Relaxed structures: P42/mnm SnO2(110) on P-4m2 InGaP2(100) [zincblende (110)]

3 cells of SnO2(110) on 3 of InGaP2(100), with [1-10] along [011]; the film is strained by +3.8% and +1.8% in the plane and −0.7% along its normal. The learned potential PET-MAD placed the film on the substrate, for up to three pairs of terminations. DFT then relaxed up to 6 Å on each side of the interface, with the rest of the substrate held and the rest of the film rigid, and the same atoms of each slab alone.

The interface (18 Ga, 18 In, 72 O, 36 P and 36 Sn atoms), relaxed in r2SCAN+rVV10:
180
Lattice="3.9847 5.7092 0 -7.9693 5.7092 0 0 0 56" pbc="T T F"
P -1.998 3.951 6.638
P 1.987 3.951 6.638
P -1.998 9.66 6.638
In -3.991 5.305 7.205
In -0.006 5.305 7.205
In -3.991 11.014 7.205
Ga -1.99 2.845 8.749
Ga -5.975 8.554 8.749
Ga -1.99 8.554 8.749
P 0.001 1.534 8.778
P -3.984 7.243 8.778
P 0.001 7.243 8.778
P -1.993 4.134 10.778
P 1.992 4.134 10.778
In -3.984 5.697 10.81
In 0.001 5.697 10.81
P -1.993 9.843 10.778
In -3.984 11.406 10.81
P 0 1.548 12.779
Ga -1.992 2.855 12.779
Ga 1.992 2.855 12.779
P -3.985 7.257 12.779
P 0 7.257 12.779
Ga -1.992 8.564 12.779
In 0 0 14.771
P -1.992 4.161 14.771
P 1.992 4.161 14.771
In -3.985 5.709 14.771
In 0 5.709 14.771
P -1.992 9.87 14.771
P 0 1.548 16.764
Ga -1.992 2.855 16.764
Ga 1.992 2.855 16.764
P -3.985 7.257 16.764
P 0 7.257 16.764
Ga -1.992 8.564 16.764
In 0 0 18.756
P -1.992 4.161 18.756
P 1.992 4.161 18.756
In -3.985 5.709 18.756
In 0 5.709 18.756
P -1.992 9.87 18.756
P 0 1.548 20.748
Ga -1.992 2.855 20.748
Ga 1.992 2.855 20.748
P -3.985 7.257 20.748
P 0 7.257 20.748
Ga -1.992 8.564 20.748
In 0 0 22.741
P -1.992 4.161 22.741
P 1.992 4.161 22.741
In -3.985 5.709 22.741
In 0 5.709 22.741
P -1.992 9.87 22.741
Ga -2.048 2.811 24.691
P -0.04 7.203 24.744
Ga -5.959 8.548 24.72
Ga -1.964 8.585 24.717
P -0.009 1.554 24.751
P -3.944 7.27 24.782
P -5.847 4.295 26.625
P -2.129 4.04 26.701
P 1.98 4.178 26.67
In -0.121 5.555 26.67
In -3.956 11.37 26.712
In -3.884 5.874 26.918
Ga -2.247 2.446 28.444
P 0.037 1.614 28.633
Ga -1.81 8.786 28.612
Ga 2.029 3.049 28.737
P -0.28 6.909 28.746
P -3.832 7.598 28.83
O -5.391 4.43 29.994
O -0.071 0.892 30.124
O -2.463 3.005 30.22
Sn 1.967 3.824 31.299
O -2.752 5.502 31.344
O -0.159 3.7 31.436
Sn -3.982 3.768 31.395
Sn -6.631 5.564 31.412
Sn -0.643 5.772 31.35
O 1.454 5.919 31.435
Sn -3.416 7.491 31.385
O -3.856 9.601 31.429
O -5.509 7.285 31.451
O -1.277 7.764 31.478
Sn -1.324 1.942 31.578
O 0 0.867 32.679
O -2.735 2.823 32.74
O -5.267 4.718 32.678
O 1.975 3.764 33.392
O -0.685 5.69 33.424
O -3.37 7.532 33.434
Sn -0.018 0.891 34.73
O -0.58 2.947 34.686
Sn -5.326 4.711 34.73
Sn 0.641 4.71 34.689
O -3.231 4.861 34.748
O 1.866 6.464 34.719
Sn -2.015 6.616 34.72
O -5.894 6.756 34.733
Sn -4.681 8.514 34.702
O -3.443 10.262 34.705
Sn -2.693 2.808 34.755
O -0.809 8.372 34.753
O 1.967 3.757 36.002
O -0.689 5.66 36.002
O -3.346 7.563 36.002
O -0.025 0.903 36.768
O -2.682 2.806 36.768
O -5.338 4.709 36.768
Sn -1.352 1.857 38.054
O -0.13 3.606 38.055
Sn -4.008 3.76 38.054
Sn 1.969 3.759 38.054
O -2.787 5.509 38.055
Sn -6.665 5.663 38.054
Sn -0.688 5.662 38.054
O 1.411 5.816 38.056
O -5.443 7.412 38.055
Sn -3.344 7.565 38.054
O -1.246 7.719 38.056
O -3.902 9.622 38.056
O -0.025 0.902 39.34
O -2.682 2.805 39.34
O -5.338 4.708 39.34
O 1.967 3.757 40.105
O -0.689 5.66 40.105
O -3.346 7.564 40.105
Sn -0.024 0.905 41.392
Sn -2.68 2.808 41.392
O -0.582 2.961 41.394
Sn -5.337 4.711 41.392
Sn 0.641 4.711 41.392
O -3.238 4.864 41.394
O 1.862 6.461 41.392
Sn -2.016 6.614 41.392
O -5.895 6.767 41.394
O -0.795 8.364 41.392
Sn -4.672 8.518 41.392
O -3.451 10.267 41.392
O 1.967 3.757 42.678
O -0.689 5.66 42.678
O -3.346 7.563 42.678
O -0.025 0.903 43.443
O -2.682 2.806 43.443
O -5.338 4.709 43.443
Sn -1.355 1.852 44.684
O -0.143 3.593 44.714
Sn -4.011 3.755 44.684
O -2.799 5.496 44.714
Sn -6.668 5.658 44.684
O 1.421 5.818 44.717
O -5.456 7.399 44.714
O -1.236 7.721 44.717
O -3.892 9.624 44.717
Sn 1.968 3.754 44.756
Sn -0.689 5.657 44.756
Sn -3.345 7.56 44.756
O -0.026 0.901 45.985
O -2.683 2.804 45.985
O -5.339 4.707 45.985
O 1.964 3.753 46.795
O -0.692 5.657 46.795
O -3.349 7.56 46.795
Sn -0.029 0.9 47.985
Sn -2.686 2.803 47.985
Sn -5.342 4.707 47.985
O -0.626 2.895 48.224
Sn 0.634 4.706 48.22
O -3.282 4.798 48.224
O 1.893 6.515 48.221
Sn -2.022 6.609 48.22
O -5.939 6.701 48.224
O -0.763 8.418 48.221
Sn -4.678 8.512 48.22
O -3.419 10.321 48.221
O 1.959 3.75 49.367
O -0.698 5.653 49.367
O -3.354 7.556 49.367

The strained slab of P42/mnm SnO2(110) alone (72 O and 36 Sn atoms), relaxed in r2SCAN+rVV10:
108
Lattice="3.9847 5.7092 0 -7.9693 5.7092 0 0 0 33.6" pbc="T T F"
O -0.029 0.887 7.159
O -2.685 2.79 7.159
O -5.341 4.694 7.159
Sn -1.356 1.839 8.305
O -0.097 3.647 8.317
Sn -4.013 3.742 8.304
Sn -6.67 5.645 8.304
O -2.754 5.55 8.318
O 1.369 5.741 8.318
O -5.41 7.453 8.317
O -1.288 7.644 8.317
O -3.944 9.546 8.317
Sn 1.964 3.742 8.544
Sn -0.693 5.646 8.544
Sn -3.349 7.548 8.544
O -0.028 0.888 9.734
O -2.684 2.791 9.734
O -5.341 4.694 9.734
O 1.965 3.744 10.536
O -0.691 5.647 10.536
O -3.348 7.55 10.536
Sn -0.026 0.89 11.765
Sn -2.683 2.793 11.765
O -0.572 2.956 11.809
Sn -5.34 4.696 11.765
Sn 0.637 4.696 11.841
O -3.228 4.859 11.808
O 1.847 6.436 11.808
Sn -2.019 6.599 11.841
O -5.885 6.763 11.809
O -0.809 8.339 11.808
Sn -4.676 8.502 11.841
O -3.466 10.242 11.809
O 1.966 3.746 13.081
O -0.69 5.649 13.081
O -3.347 7.552 13.081
O -0.026 0.891 13.846
O -2.682 2.795 13.846
O -5.339 4.698 13.846
Sn -1.353 1.845 15.133
O -0.131 3.595 15.133
Sn -4.009 3.748 15.133
Sn 1.968 3.748 15.133
O -2.788 5.498 15.133
Sn -6.665 5.652 15.133
Sn -0.688 5.651 15.133
O 1.41 5.804 15.134
O -5.444 7.401 15.133
Sn -3.345 7.554 15.133
O -1.247 7.707 15.134
O -3.903 9.61 15.134
O -0.026 0.891 16.419
O -2.683 2.794 16.419
O -5.339 4.697 16.419
O 1.966 3.746 17.184
O -0.69 5.649 17.184
O -3.346 7.552 17.184
Sn -0.024 0.893 18.47
Sn -2.681 2.796 18.47
O -0.583 2.95 18.472
Sn -5.337 4.699 18.47
Sn 0.64 4.7 18.471
O -3.239 4.853 18.472
O 1.861 6.45 18.471
Sn -2.017 6.603 18.471
O -5.895 6.756 18.472
O -0.795 8.353 18.471
Sn -4.673 8.506 18.471
O -3.452 10.256 18.471
O 1.966 3.746 19.756
O -0.69 5.649 19.756
O -3.347 7.552 19.756
O -0.026 0.891 20.522
O -2.682 2.795 20.522
O -5.339 4.698 20.522
Sn -1.356 1.841 21.762
O -0.144 3.582 21.793
Sn -4.012 3.744 21.762
Sn 1.967 3.743 21.835
O -2.8 5.485 21.793
Sn -6.668 5.647 21.762
Sn -0.69 5.646 21.835
O 1.42 5.807 21.796
O -5.457 7.388 21.793
Sn -3.346 7.549 21.835
O -1.236 7.71 21.796
O -3.893 9.613 21.796
O -0.027 0.889 23.064
O -2.683 2.792 23.064
O -5.34 4.696 23.064
O 1.964 3.742 23.874
O -0.693 5.645 23.874
O -3.349 7.548 23.874
Sn -0.03 0.889 25.064
Sn -2.686 2.792 25.064
Sn -5.343 4.695 25.064
O -0.626 2.884 25.303
Sn 0.634 4.694 25.298
O -3.283 4.787 25.303
O 1.893 6.503 25.3
Sn -2.023 6.598 25.298
O -5.939 6.69 25.303
O -0.764 8.407 25.3
Sn -4.679 8.501 25.298
O -3.42 10.31 25.3
O 1.958 3.739 26.445
O -0.698 5.642 26.445
O -3.355 7.545 26.445

The interface (18 Ga, 18 In, 72 O, 36 P and 36 Sn atoms), relaxed in r2SCAN+rVV10:
180
Lattice="3.9847 5.7092 0 -7.9693 5.7092 0 0 0 56" pbc="T T F"
P -0.005 1.449 6.516
P -3.989 7.159 6.516
P -0.005 7.159 6.516
Ga -1.996 2.497 7.21
Ga -5.981 8.206 7.21
Ga -1.996 8.206 7.21
In 0.002 0.016 8.653
In -3.983 5.725 8.653
In 0.002 5.725 8.653
P -1.992 4.179 8.828
P 1.992 4.179 8.828
P -1.992 9.888 8.828
P 0.002 1.523 10.737
P -3.983 7.232 10.737
P 0.002 7.232 10.737
Ga -1.99 2.837 10.801
Ga -5.975 8.547 10.801
Ga -1.99 8.547 10.801
In 0 0 12.759
P -1.992 4.161 12.759
P 1.992 4.161 12.759
In -3.985 5.709 12.759
In 0 5.709 12.759
P -1.992 9.87 12.759
P 0 1.548 14.752
Ga -1.992 2.855 14.752
Ga 1.992 2.855 14.752
P -3.985 7.257 14.752
P 0 7.257 14.752
Ga -1.992 8.564 14.752
In 0 0 16.744
P -1.992 4.161 16.744
P 1.992 4.161 16.744
In -3.985 5.709 16.744
In 0 5.709 16.744
P -1.992 9.87 16.744
P 0 1.548 18.736
Ga -1.992 2.855 18.736
Ga 1.992 2.855 18.736
P -3.985 7.257 18.736
P 0 7.257 18.736
Ga -1.992 8.564 18.736
In 0 0 20.729
P -1.992 4.161 20.729
P 1.992 4.161 20.729
In -3.985 5.709 20.729
In 0 5.709 20.729
P -1.992 9.87 20.729
P 0 1.548 22.721
Ga -1.992 2.855 22.721
Ga 1.992 2.855 22.721
P -3.985 7.257 22.721
P 0 7.257 22.721
Ga -1.992 8.564 22.721
P -1.992 4.161 24.731
P 2.032 4.179 24.74
In -7.942 5.745 24.733
In -4.036 5.655 24.661
In 0.023 5.695 24.716
P -2.041 9.812 24.711
Ga -2.096 8.426 26.646
P 0.089 1.649 26.691
Ga -1.969 2.812 26.704
P -4.096 7.152 26.685
P -0.012 7.268 26.682
Ga 2.061 2.974 26.813
In -4.239 5.265 28.328
P -1.933 4.252 28.608
In -7.796 5.778 28.613
P -2.236 9.48 28.692
P 2.093 4.383 28.788
In 0.053 5.873 28.754
O -2.071 3.56 30.124
O 0.632 1.531 30.174
O -4.532 5.677 30.356
Sn -0.022 6.523 31.446
Sn -0.643 2.562 31.495
Sn 2.557 4.47 31.465
O -2.173 6.387 31.53
Sn -5.98 6.477 31.537
O 2.149 6.565 31.495
O -4.736 8.206 31.476
Sn -2.647 8.446 31.476
O -3.274 10.442 31.484
O 0.484 4.291 31.567
Sn -3.345 4.631 31.64
O -0.569 8.619 31.552
O -2.005 3.563 32.742
O 0.692 1.702 32.813
O -4.732 5.509 32.864
O 2.619 4.531 33.532
O -0.015 6.472 33.512
O -2.676 8.393 33.541
O -1.459 1.548 34.816
Sn 0.646 1.699 34.846
O -4.108 3.452 34.831
Sn -2.012 3.593 34.825
O 0.077 3.752 34.835
Sn 1.3 5.502 34.811
O -2.567 5.645 34.797
Sn -1.352 7.412 34.813
Sn -4.012 9.316 34.83
O -6.788 5.359 34.868
Sn -4.685 5.507 34.868
O -5.224 7.561 34.863
O 2.63 4.553 36.113
O -0.026 6.456 36.113
O -2.683 8.359 36.113
O 0.638 1.699 36.879
O -2.019 3.602 36.879
O -4.675 5.505 36.879
Sn -0.689 2.653 38.165
O 0.532 4.402 38.165
Sn -3.345 4.556 38.165
Sn 2.632 4.555 38.165
O -2.124 6.305 38.165
Sn -6.002 6.459 38.165
Sn -0.025 6.458 38.165
O 2.074 6.611 38.167
O -4.78 8.208 38.165
Sn -2.681 8.361 38.165
O -0.583 8.514 38.167
O -3.239 10.418 38.167
O 0.638 1.698 39.451
O -2.019 3.601 39.451
O -4.675 5.504 39.451
O 2.63 4.553 40.216
O -0.026 6.456 40.216
O -2.683 8.36 40.216
O -1.46 1.548 41.503
Sn 0.639 1.701 41.502
O -4.116 3.451 41.503
Sn -2.017 3.604 41.502
O 0.081 3.757 41.504
O -6.773 5.354 41.503
Sn -4.673 5.507 41.502
Sn 1.304 5.507 41.503
O -2.575 5.66 41.504
Sn -1.353 7.41 41.503
O -5.232 7.563 41.504
Sn -4.009 9.313 41.503
O 2.63 4.553 42.789
O -0.026 6.456 42.789
O -2.683 8.359 42.789
O 0.638 1.699 43.554
O -2.019 3.602 43.554
O -4.675 5.505 43.554
Sn -0.692 2.648 44.794
O 0.52 4.389 44.825
Sn -3.348 4.551 44.794
O -2.136 6.292 44.825
Sn -6.005 6.454 44.794
O 2.084 6.614 44.828
O -4.793 8.195 44.825
O -0.573 8.517 44.828
O -3.229 10.42 44.828
Sn 2.631 4.55 44.867
Sn -0.026 6.453 44.867
Sn -2.682 8.356 44.867
O 0.637 1.697 46.096
O -2.02 3.6 46.096
O -4.676 5.503 46.096
O 2.627 4.549 46.906
O -0.029 6.452 46.906
O -2.686 8.355 46.906
Sn 0.634 1.696 48.096
Sn -2.023 3.599 48.096
Sn -4.679 5.502 48.096
O -1.428 1.601 48.332
O -4.085 3.505 48.332
O 0.037 3.691 48.335
O -6.741 5.408 48.332
Sn 1.297 5.502 48.331
O -2.619 5.594 48.335
Sn -1.359 7.405 48.331
O -5.276 7.497 48.335
Sn -4.016 9.308 48.331
O 2.622 4.546 49.477
O -0.035 6.449 49.477
O -2.691 8.352 49.477
